Relaxed point defects in BaIn2O4 (P21/c)

Each is one defect in a periodic cell, named by the atoms that it adds and removes. Nearby atoms may have rearranged, and its site needn't be the most stable one. Unless it was free, the lattice is the bulk crystal's, which may come from another functional.

One interstitial Fe atom (Ba16FeIn32O64, charge -2), loosely relaxed in r2SCAN:
113
Lattice="0 -11.6942 0 10.4237 -5.8471 -0.0104 -4.9525 0 13.6042" pbc="T T T"
O 6.454 -15.096 0.268
O 3.987 -11.644 0.348
O 6.493 -9.231 0.264
O 9.102 -16.427 0.736
In 5.472 -13.242 0.688
O 9.201 -10.534 0.741
In 5.472 -7.388 0.746
In 2.464 -13.166 0.843
Ba 9.273 -13.2 0.8
Ba 9.233 -7.353 0.791
O 4.013 -5.607 0.848
Fe 2.716 -10.197 0.877
In 2.447 -7.248 0.96
O 1.176 -8.89 1.356
O 1.336 -3.073 1.587
O 1.561 -11.568 1.859
O 1.436 -5.786 2.043
O 6.523 -12.862 2.469
In -0.03 -10.247 2.471
O 6.523 -7.068 2.509
In -0.069 -4.385 2.537
O 3.847 -13.995 2.575
Ba 6.945 -10.26 2.612
Ba 6.932 -4.439 2.59
In 2.994 -4.321 2.601
O 3.555 -7.779 2.879
In 3.227 -9.941 3.149
O 9.141 -8.676 3.141
O 9.174 -14.539 3.151
O -1.147 -11.634 3.574
O -1.23 -5.743 3.611
Ba 1.114 -13.112 4.092
In 4.975 -13.156 4.195
In 8.024 -13.182 4.239
Ba 1.03 -7.294 4.175
In 8.022 -7.342 4.247
O 4.137 -5.117 4.225
In 4.966 -7.164 4.275
O 1.383 -4.061 4.291
O 1.394 -9.93 4.368
O 4.001 -11.249 4.572
O 6.515 -14.631 4.703
O 6.428 -8.778 4.731
O 6.609 -11.891 5.218
O 6.63 -6.018 5.214
O 3.956 -14.296 5.944
Ba -1.311 -10.264 5.901
In 5.47 -10.232 5.932
Ba -1.3 -4.413 5.946
In 5.469 -4.331 5.855
O 3.896 -8.495 5.95
O -1.224 -7.621 6.03
In 2.464 -4.392 6.036
O -1.234 -1.781 6.036
In 2.439 -10.289 6.185
O 1.465 -12.165 6.493
O 1.458 -6.26 6.498
O 4.064 -5.447 7.037
O 4.057 -11.265 7.228
O 6.729 -15.751 7.517
O 6.779 -9.89 7.538
In 3.041 -7.276 7.543
In 3.06 -13.139 7.561
Ba 6.863 -13.112 7.647
Ba 6.848 -7.255 7.621
In 0.043 -13.173 7.727
O 1.553 -9.081 7.726
In 0.033 -7.303 7.728
O 1.605 -3.246 7.687
O -1.107 -11.47 8.286
O -1.077 -5.608 8.318
O -1.026 -8.703 8.844
O -0.978 -2.877 8.889
O 4.077 -13.451 9.341
In -2.531 -10.194 9.29
O 4.104 -7.577 9.298
O 1.433 -6.423 9.347
In -2.5 -4.362 9.341
Ba 4.396 -16.052 9.355
O 1.392 -12.264 9.367
In 0.508 -10.264 9.352
In 0.541 -4.425 9.385
Ba 4.471 -10.185 9.463
O 6.702 -11.779 9.929
O 6.681 -5.911 9.961
O -3.704 -8.834 10.353
O -3.659 -3.001 10.411
In 2.483 -13.196 10.97
Ba -1.438 -13.108 11.025
In 5.547 -13.106 11.036
O -1.079 -10.487 10.964
O 1.549 -9.372 11.031
Ba -1.454 -7.354 11.045
In 2.445 -7.357 10.984
In 5.505 -7.297 11.002
O -1.071 -4.736 11.041
O 1.618 -3.512 10.994
O 4.033 -11.679 11.543
O 3.97 -5.825 11.511
O 4.12 -14.427 12.026
O 4.072 -8.577 11.994
Ba -4.078 -10.239 12.558
In 2.917 -4.4 12.628
O 1.506 -12.076 12.681
In 0.068 -10.261 12.672
In 3 -10.265 12.668
O 1.363 -6.24 12.684
O -3.643 -6.931 12.785
In -0.071 -4.44 12.833
Ba -3.785 -4.311 12.77
O -3.824 -1.207 12.816
O -1.115 -2.655 13.298
O -1.164 -8.628 13.515

One interstitial Fe atom (Ba16FeIn32O64, charge -1, atomic moments summing to 1.4 μB), loosely relaxed in r2SCAN:
113
Lattice="0 -11.6942 0 10.4237 -5.8471 -0.0104 -4.9525 0 13.6042" pbc="T T T"
O 6.468 -9.258 0.302
O 6.404 -3.864 0.409
O 9.248 -16.377 0.749
Fe 6.178 -12.008 0.702
O 9.216 -10.45 0.735
Ba 9.398 -13.133 0.843
O 3.965 -11.297 0.761
In 5.511 -7.366 0.78
Ba 9.303 -7.335 0.837
In 2.462 -13.073 0.87
In 2.512 -7.278 0.905
O 4.016 -5.621 0.884
In 5.177 -14.1 1.168
O 1.417 -8.958 1.553
O 1.388 -3.084 1.613
O 1.434 -5.876 2.048
O 1.507 -11.7 2.092
O 6.51 -12.699 2.396
In -0.001 -10.231 2.547
In 3.055 -10.181 2.54
O 3.979 -8.203 2.542
O 6.664 -7.121 2.509
In -0.051 -4.381 2.54
In 2.96 -4.418 2.647
Ba 6.998 -10.036 2.74
O 3.82 -14.085 2.787
Ba 7.101 -4.564 2.759
O 9.176 -14.497 3.153
O 9.234 -8.639 3.231
O -1.231 -5.723 3.612
O -1.117 -11.596 3.674
In 8.016 -13.152 4.245
O 4.065 -11.054 4.231
Ba 1.054 -7.318 4.209
In 4.975 -7.265 4.204
O 4.119 -5.297 4.203
Ba 1.12 -1.503 4.188
In 4.907 -13.032 4.343
O 1.402 -9.911 4.268
In 8.094 -7.308 4.336
O 1.403 -4.155 4.305
O 6.432 -14.554 4.655
O 6.505 -8.685 4.855
O 6.597 -11.832 5.207
O 6.656 -5.97 5.198
In 5.46 -4.331 5.833
In 5.455 -10.162 5.894
O 3.903 -8.432 5.902
O 3.918 -14.278 5.978
Ba -1.237 -10.233 6.014
In 2.459 -10.24 6.018
O -1.234 -7.59 6.026
Ba -1.286 -4.422 5.978
In 2.446 -4.386 6.089
O -1.201 -1.79 6.097
O 1.446 -12.084 6.52
O 1.448 -6.242 6.517
O 4.054 -11.256 7.07
O 4.062 -5.414 7.051
O 6.735 -15.72 7.497
In 3.039 -7.266 7.536
In 3.023 -13.085 7.58
Ba 6.826 -13.087 7.629
O 6.723 -9.875 7.556
O 1.566 -9.063 7.647
Ba 6.825 -7.231 7.624
In 0.036 -7.288 7.727
O 1.582 -3.217 7.706
In 0.045 -13.149 7.769
O -1.125 -5.62 8.333
O -1.11 -11.474 8.356
O -1.02 -8.746 8.787
O -0.985 -2.872 8.912
O 4.067 -13.409 9.339
In -2.563 -10.19 9.312
O 4.085 -7.569 9.297
O 1.414 -6.381 9.339
In -2.546 -4.325 9.338
Ba 4.42 -16.025 9.374
O 1.413 -12.238 9.358
In 0.516 -10.24 9.363
Ba 4.436 -10.179 9.41
In 0.525 -4.399 9.398
O 6.662 -11.76 9.939
O 6.667 -5.919 9.927
O -3.745 -8.834 10.385
O -3.68 -2.985 10.458
Ba -1.486 -7.304 10.913
In 2.462 -13.176 10.976
O -1.179 -10.475 11.023
O 1.502 -9.279 11.013
In 2.45 -7.314 10.964
In 5.521 -7.249 11.027
O -1.121 -4.727 11.003
Ba -1.387 -13.118 11.056
In 5.507 -13.09 11.055
O 1.53 -3.485 11.096
O 3.975 -11.643 11.55
O 3.988 -5.782 11.503
O 4.067 -8.505 12.008
O 4.048 -14.355 12.079
O 1.316 -11.855 12.463
In 2.976 -10.176 12.64
O 1.397 -6.3 12.649
Ba -3.803 -10.15 12.734
In -0.089 -10.075 12.717
In -0.066 -4.616 12.736
In 2.991 -4.397 12.673
O -3.734 -6.978 12.839
Ba -3.762 -4.298 12.781
O -3.766 -1.099 12.838
O -1.048 -8.281 13.264
O -1.273 -2.809 13.334

One interstitial Fe atom (Ba16FeIn32O64, charge +1, atomic moments summing to 1.2 μB), relaxed in r2SCAN:
113
Lattice="0 -11.6942 0 10.4237 -5.8471 -0.0104 -4.9525 0 13.6042" pbc="T T T"
O 6.489 -9.219 0.234
O 6.462 -15.126 0.256
O 4.033 -11.513 0.48
O 9.176 -16.402 0.701
In 5.503 -13.252 0.686
O 9.213 -10.518 0.722
In 5.477 -7.394 0.739
Ba 9.225 -13.174 0.781
Ba 9.184 -7.368 0.785
O 4.024 -5.644 0.8
In 2.478 -13.174 0.868
In 2.448 -7.196 0.924
Fe 2.83 -10.173 0.987
O 1.399 -8.995 1.418
O 1.358 -3.081 1.607
O 1.787 -11.464 1.951
O 1.455 -5.796 2.065
O 6.549 -12.873 2.436
In -0.035 -10.249 2.462
O 6.547 -7.072 2.481
In -0.076 -4.388 2.53
O 3.868 -14.008 2.555
Ba 6.933 -10.258 2.604
Ba 6.942 -4.447 2.578
In 2.981 -4.307 2.629
O 3.665 -7.889 2.792
O 9.218 -14.509 3.11
O 9.148 -8.68 3.142
In 3.103 -9.823 3.365
O -1.121 -11.653 3.531
O -1.238 -5.739 3.602
Ba 1.103 -13.132 4.118
In 4.996 -13.166 4.164
In 8.033 -13.189 4.23
In 8.037 -7.348 4.247
Ba 0.987 -7.242 4.215
In 5.003 -7.159 4.24
O 4.155 -5.154 4.174
O 1.387 -4.084 4.31
O 4.04 -11.247 4.465
O 1.315 -9.911 4.469
O 6.521 -14.643 4.675
O 6.409 -8.77 4.729
O 6.587 -11.913 5.194
O 6.645 -6.018 5.19
In 5.474 -4.338 5.829
O 3.945 -14.317 5.917
Ba -1.337 -10.268 5.901
In 5.469 -10.246 5.911
O 3.821 -8.526 5.875
O -1.218 -7.613 6.028
Ba -1.323 -4.412 5.956
O -1.218 -1.77 6.032
In 2.454 -4.4 6.056
In 2.392 -10.297 6.278
O 1.466 -12.188 6.518
O 1.449 -6.264 6.542
O 4.067 -5.472 6.99
O 4.052 -11.276 7.183
O 6.715 -15.76 7.501
In 3.07 -13.163 7.54
O 6.754 -9.893 7.533
In 3.041 -7.292 7.521
Ba 6.849 -13.109 7.644
Ba 6.841 -7.246 7.628
In 0.032 -13.174 7.743
In 0.015 -7.302 7.747
O 1.618 -3.257 7.706
O 1.562 -9.069 7.786
O -1.111 -11.463 8.295
O -1.089 -5.609 8.345
O -1.025 -8.709 8.861
O -0.978 -2.891 8.884
O 4.057 -13.45 9.323
In -2.551 -10.189 9.276
O 4.09 -7.575 9.276
In -2.522 -4.351 9.337
Ba 4.377 -4.37 9.327
O 1.358 -12.262 9.394
In 0.478 -10.269 9.367
Ba 4.463 -10.186 9.441
O 1.402 -6.423 9.379
In 0.516 -4.433 9.4
O 6.7 -11.766 9.959
O 6.661 -5.89 9.986
O -3.716 -8.808 10.315
O -3.667 -2.986 10.418
In 2.473 -13.204 10.955
Ba -1.449 -13.109 11
In 5.523 -13.103 11.016
O -1.107 -10.486 10.987
O 1.549 -9.376 11.023
In 2.448 -7.356 10.968
In 5.507 -7.292 11.013
O 1.587 -3.513 11
Ba -1.465 -7.353 11.058
O -1.101 -4.727 11.062
O 4.004 -11.682 11.528
O 3.96 -5.82 11.496
O 4.09 -14.415 12.008
O 4.059 -8.557 11.972
Ba -4.111 -10.238 12.467
In 0.108 -10.266 12.626
In 2.922 -4.401 12.614
O 1.485 -12.073 12.684
In 3.018 -10.254 12.657
O 1.362 -6.25 12.682
Ba -3.793 -4.31 12.747
O -3.697 -6.973 12.809
In -0.068 -4.421 12.811
O -3.824 -1.176 12.869
O -1.074 -2.586 13.306
O -1.213 -8.732 13.585

One interstitial Fe atom (Ba16FeIn32O64, charge +3, atomic moments summing to 1 μB), loosely relaxed in r2SCAN:
113
Lattice="0 -11.6942 0 10.4237 -5.8471 -0.0104 -4.9525 0 13.6042" pbc="T T T"
O 6.511 -15.077 0.252
O 6.51 -9.204 0.288
In 5.527 -13.192 0.735
O 9.195 -10.489 0.737
O 9.179 -16.485 0.762
Ba 9.261 -13.15 0.846
In 5.462 -7.316 0.751
O 3.931 -11.357 0.908
O 4.059 -5.536 0.855
In 2.527 -13.186 1.002
In 2.496 -7.278 0.966
Ba 8.759 -7.757 1.073
O 0.898 -11.928 1.615
O 1.476 -9.104 1.57
O 1.406 -3.196 1.556
O 1.485 -5.903 2.114
O 6.557 -12.946 2.485
O 6.577 -7.056 2.475
O 3.8 -14.003 2.637
In -0.04 -10.259 2.632
In 3.122 -10.084 2.607
O 3.903 -8.103 2.564
In -0.045 -4.459 2.569
Ba 6.881 -4.435 2.628
In 2.981 -4.35 2.648
Ba 6.857 -10.356 2.667
O 9.174 -14.54 3.125
O 9.151 -8.806 3.357
O -1.25 -11.626 3.641
O -1.211 -5.827 3.591
O 4.192 -11.091 4.105
In 4.965 -13.125 4.201
O 1.503 -10.103 4.191
Ba 1.055 -7.36 4.241
In 4.952 -7.251 4.211
O 4.093 -5.262 4.194
Ba 0.999 -1.495 4.163
In 8.028 -13.223 4.281
In 7.998 -7.353 4.329
O 1.387 -4.116 4.312
O 6.467 -14.637 4.725
O 6.425 -8.775 4.72
O 6.596 -11.903 5.211
O 6.551 -6.058 5.22
O 3.906 -14.309 5.901
In 5.463 -10.22 5.854
O 3.851 -8.452 5.895
Ba -1.316 -4.439 5.946
In 5.435 -4.362 5.853
Ba -1.38 -10.296 5.979
O -1.195 -7.661 6.039
In 2.429 -10.265 6.065
In 2.43 -4.397 6.075
O -1.249 -1.755 6.09
O 1.453 -12.134 6.509
O 1.44 -6.261 6.57
O 4.039 -11.274 7.023
O 4.029 -5.402 7.087
O 6.732 -15.778 7.503
In 3.053 -13.141 7.517
In 3.05 -7.269 7.532
O 6.676 -9.877 7.558
Ba 6.861 -7.242 7.615
In 0.047 -13.173 7.741
Ba 6.8 -13.096 7.652
O 1.627 -9.082 7.701
In 0.019 -7.318 7.741
O 1.576 -3.226 7.69
O -1.07 -11.477 8.375
O -1.113 -5.635 8.386
O -0.945 -8.76 8.878
O -0.986 -2.9 8.866
O 4.096 -13.417 9.281
In -2.518 -10.183 9.265
In -2.545 -4.313 9.316
Ba 4.48 -16.04 9.432
O 1.386 -12.274 9.402
In 0.528 -10.284 9.385
Ba 4.427 -10.179 9.354
O 3.981 -7.439 9.404
In 0.519 -4.411 9.393
O 1.298 -6.445 9.485
O 6.727 -5.91 9.948
O 6.694 -11.708 10.01
O -3.671 -8.73 10.238
O -3.687 -2.996 10.474
In 2.5 -13.186 10.946
Ba -1.374 -7.181 10.931
O 1.688 -3.532 10.95
Ba -1.4 -13.101 10.964
In 5.527 -13.078 11.027
O 1.578 -9.432 11.032
In 2.363 -7.452 10.99
In 5.523 -7.278 10.96
O -1.096 -10.48 11.12
O -1.068 -4.591 11.107
O 3.997 -11.634 11.484
O 4.076 -14.341 12.036
O 4.009 -8.438 12.026
O 4.572 -5.615 11.976
Ba -3.277 -9.779 12.523
In 2.983 -10.259 12.631
In 2.95 -4.349 12.589
O 1.421 -12.001 12.742
O 1.549 -6.181 12.687
Ba -3.787 -4.389 12.749
In 0.019 -10.221 12.845
O -3.695 -1.04 12.827
O -3.717 -7.049 12.861
In -0.052 -4.344 12.863
O -1.03 -8.333 13.308
O -1.033 -2.458 13.34
Fe -4.951 -11.691 13.602
